Relaxed surfaces of Al2NbLiN4 (Pmn21)

Miller indices refer to the conventional cell with roughly a = 6.5 Å, b = 5.6 Å, c = 5.1 Å. A slab's termination, or an adsorbate's site, needn't be the most stable one. Unless it was free, the lattice is the bulk crystal's, which may come from another functional.

A (110) slab (12 Al, 6 Li, 24 N and 6 Nb atoms), relaxed in r2SCAN:
48
Lattice="5.0614 0 0 0 8.5422 0 0 0 26.8295" pbc="T T F"
Li 2.487 7.907 7.441
N 0.537 7.921 7.535
N 3.165 6.107 7.847
Al 4.932 6.334 7.994
N 0.677 2.491 8.555
Nb 0.021 0.661 8.795
Al 2.425 2.368 8.91
N 3.114 0.699 8.96
N 0.573 5.388 9.391
Nb 2.53 5.514 9.481
N 3.203 3.698 9.807
Al 0.001 3.664 9.858
N 0.645 0.176 10.583
Al 2.52 8.536 10.642
Li 0.034 6.796 10.986
N 2.967 6.75 10.969
N 0.46 3.099 11.625
Li 2.587 3.121 11.698
Al 0 1.282 11.945
N 3.168 1.167 11.986
Al 2.522 6.199 12.718
N 0.633 6.159 12.834
Nb 0.011 4.354 13.078
N 3.131 4.463 13.212
N 0.6 0.585 13.617
Nb 2.542 0.693 13.752
N 3.164 7.431 13.995
Al 5.053 7.391 14.111
N 0.637 3.88 14.843
Al 2.531 3.766 14.884
Li 0.056 1.927 15.131
N 2.991 1.948 15.205
Li 2.564 6.794 15.844
N 0.436 6.84 15.86
N 3.175 4.872 16.247
Al 5.051 5.054 16.188
N 0.672 1.35 17.022
Al 2.532 1.384 16.971
Nb 0 8.076 17.348
N 3.104 8.202 17.438
Al 4.955 2.68 17.92
N 0.583 4.349 17.869
Nb 2.552 4.387 18.035
N 3.207 2.556 18.274
Al 2.401 7.256 18.836
N 0.634 7.483 18.982
N 3.068 5.669 19.295
Li 5.017 5.683 19.389

A (101) slab (12 Al, 6 Li, 24 N and 6 Nb atoms), relaxed in r2SCAN with the first 18 atoms held:
48
Lattice="5.6428 0 0 0 8.1698 0 0 0 26.6992" pbc="T T F"
Li 0.971 2.499 11.363
Li 4.671 6.584 11.363
N 4.52 2.151 11.804
N 1.122 6.236 11.804
Al 3.728 3.799 12.337
Al 1.915 7.884 12.337
N 1.957 3.452 12.882
N 3.686 7.537 12.882
Nb 4.693 0.95 13.326
Nb 0.95 5.034 13.326
N 0.969 0.677 13.671
N 4.674 4.762 13.671
Al 1.915 2.199 14.298
Al 3.728 6.284 14.298
N 3.686 1.749 14.761
N 1.957 5.834 14.761
Li 4.671 3.448 15.336
Li 0.971 7.533 15.336
Li 4.782 1.476 7.549
N 1.004 1.247 7.96
N 4.607 5.253 7.988
Al 1.894 2.595 8.733
Al 3.76 6.604 8.758
N 3.682 2.406 8.866
N 1.984 6.548 8.933
Nb 4.726 4.034 9.322
Nb 0.95 8.114 9.306
N 4.653 7.881 9.707
N 1.015 3.783 9.776
Al 3.733 1.217 10.323
Al 1.907 5.308 10.315
N 1.954 0.803 10.779
N 3.69 4.887 10.782
N 1.132 3.094 15.792
N 4.515 7.171 15.793
Al 3.749 0.639 16.28
Al 1.921 4.727 16.289
N 1.963 0.351 16.894
N 3.704 4.401 16.88
Nb 0.914 1.932 17.356
Nb 4.729 6.003 17.354
N 4.656 1.622 17.613
N 1.037 5.699 17.715
Al 3.522 2.956 17.969
Al 2.151 7.104 18
N 1.89 2.815 18.711
N 3.743 6.749 18.719
Li 1.494 4.576 19.241

A (230) slab (28 Al, 14 Li, 56 N and 14 Nb atoms), relaxed in r2SCAN:
112
Lattice="5.0614 0 0 0 22.3052 0 0 0 27.839" pbc="T T F"
N 3.188 3.1 7.422
Li 2.503 4.938 7.442
Al 4.937 3.309 7.628
N 0.556 4.959 7.558
N 0.574 2.07 8.781
Nb 2.554 2.177 8.922
N 3.179 0.406 8.988
Nb 0.03 5.995 9.017
Li 2.49 13.407 9.046
N 0.685 7.847 9.136
N 3.17 11.567 9.118
N 3.124 6.009 9.185
N 0.537 13.41 9.151
Al 4.917 0.49 9.262
Al 4.938 11.757 9.305
Al 2.434 7.655 9.455
N 0.58 10.555 10.488
Li 2.509 21.764 10.538
Al 0.01 8.764 10.625
N 3.209 8.815 10.575
Nb 2.537 10.657 10.601
Nb 0.025 14.443 10.619
N 2.964 3.172 10.665
Li 0.029 3.259 10.702
Al 2.526 4.983 10.691
N 0.649 5.199 10.694
N 0.678 16.298 10.748
N 0.5 21.81 10.674
N 3.116 14.452 10.79
N 3.164 19.933 10.787
Al 4.923 20.132 10.936
Al 2.427 16.099 11.068
N 3.17 5.915 12.241
Al 0.005 6.046 12.229
N 3.2 17.226 12.222
N 0.572 18.986 12.153
Al 2.55 2.37 12.296
N 0.463 7.895 12.268
Li 2.594 7.894 12.334
Li 0.041 11.64 12.331
N 2.968 11.602 12.297
Al 2.524 13.414 12.289
N 0.65 13.619 12.274
Al 0.001 17.183 12.258
Nb 2.539 19.071 12.289
Nb 0.023 0.509 12.375
N 0.647 2.305 12.442
N 3.166 0.579 12.524
N 3.169 3.331 13.807
N 0.604 5.071 13.759
N 3.178 14.313 13.839
Al 0.019 14.44 13.83
Al 5.055 3.284 13.93
Nb 2.548 5.153 13.903
Nb 0.018 8.855 13.936
Al 2.525 10.724 13.909
N 0.453 16.285 13.87
Li 2.577 16.285 13.92
Li 0.046 20.028 13.919
N 0.638 10.676 14.032
N 2.984 20.028 13.969
Al 2.55 21.873 14.009
N 0.647 22 14
N 3.135 8.936 14.08
N 0.636 13.428 15.315
N 3.177 11.703 15.397
Al 5.054 0.594 15.55
N 0.437 2.405 15.542
Li 2.571 2.368 15.508
Li 0.063 6.114 15.505
Al 0.019 11.637 15.543
Nb 2.554 13.499 15.464
N 3.18 0.389 15.565
N 2.993 6.113 15.571
Al 2.535 7.961 15.61
N 0.639 8.092 15.598
Nb 0.009 17.242 15.55
N 0.669 19.087 15.617
Al 2.532 19.13 15.581
N 3.103 17.326 15.686
Al 4.957 20.214 16.771
Al 2.392 16.181 16.903
N 0.586 21.861 17.049
N 3.18 8.808 17.145
Al 5.057 9.025 17.148
Li 2.56 10.748 17.137
N 0.633 16.38 17.052
N 3.209 20.015 17.091
Nb 0.006 3.351 17.238
Al 2.541 5.243 17.214
N 0.433 10.835 17.174
N 3.03 14.503 17.165
Nb 2.556 21.87 17.22
N 0.679 5.193 17.264
Li 5.04 14.549 17.301
N 3.11 3.453 17.351
Al 4.964 6.352 18.384
Al 2.407 2.25 18.534
Al 2.386 13.517 18.577
N 3.068 0.598 18.688
N 0.64 2.44 18.721
N 3.216 6.161 18.703
N 0.593 7.998 18.654
Li 5.02 0.601 18.793
Nb 2.561 8.013 18.822
Nb 0.023 11.83 18.917
N 0.648 13.602 18.851
N 3.105 11.937 19.058
Al 2.406 10.699 20.211
N 3.087 9.049 20.281
Li 5.034 9.069 20.397
N 0.657 10.907 20.417

A (120) slab (16 Al, 8 Li, 32 N and 8 Nb atoms), relaxed in r2SCAN:
64
Lattice="5.0614 0 0 0 14.0127 0 0 0 26.05" pbc="T T F"
N 3.188 3.561 7.402
Al 4.937 3.742 7.634
Li 2.502 5.385 7.617
N 0.552 5.396 7.744
N 0.573 2.376 8.635
N 3.181 0.697 8.65
Nb 2.554 2.462 8.78
Al 4.919 0.746 8.939
Nb 0.031 6.27 9.305
N 3.122 6.267 9.475
N 0.683 8.103 9.656
Al 2.432 7.87 9.948
N 3.168 11.735 10.12
Li 2.514 13.58 10.084
N 0.502 13.612 10.223
Al 4.927 11.911 10.289
N 2.963 3.253 10.625
Li 0.032 3.33 10.68
Al 2.525 5.049 10.83
N 0.651 5.273 10.866
N 3.203 8.873 11.219
Al 0.005 8.822 11.251
N 0.577 10.63 11.362
Nb 2.545 10.699 11.51
Nb 0.027 0.394 12.034
Al 2.55 2.246 12.142
N 3.167 0.45 12.179
N 0.651 2.175 12.295
N 3.177 5.787 12.485
Al 0.021 5.925 12.498
Li 2.582 7.748 12.803
N 0.452 7.754 12.76
Li 0.052 11.472 13.247
N 2.982 11.466 13.29
Al 2.552 13.295 13.552
N 0.647 13.433 13.565
N 3.181 3.033 13.755
Al 0.019 2.962 13.908
N 0.636 4.758 13.871
Nb 2.558 4.813 14.016
Nb 0.014 8.521 14.54
N 3.108 8.59 14.688
N 0.672 10.347 14.831
Al 2.536 10.398 14.799
Al 5.056 0.159 15.22
N 3.182 13.947 15.184
Li 2.563 1.877 15.37
N 0.432 1.955 15.425
N 3.032 5.608 15.827
Al 2.397 7.309 15.761
N 0.638 7.485 15.93
Li 5.044 5.641 15.966
Al 4.963 11.35 16.102
N 3.213 11.117 16.394
N 0.592 12.953 16.575
Nb 2.561 12.95 16.745
Al 2.389 4.461 17.111
Nb 0.023 2.746 17.27
N 3.104 2.832 17.415
N 0.65 4.51 17.4
N 3.083 13.824 18.306
Al 2.406 1.465 18.416
Li 5.032 13.835 18.433
N 0.657 1.646 18.648
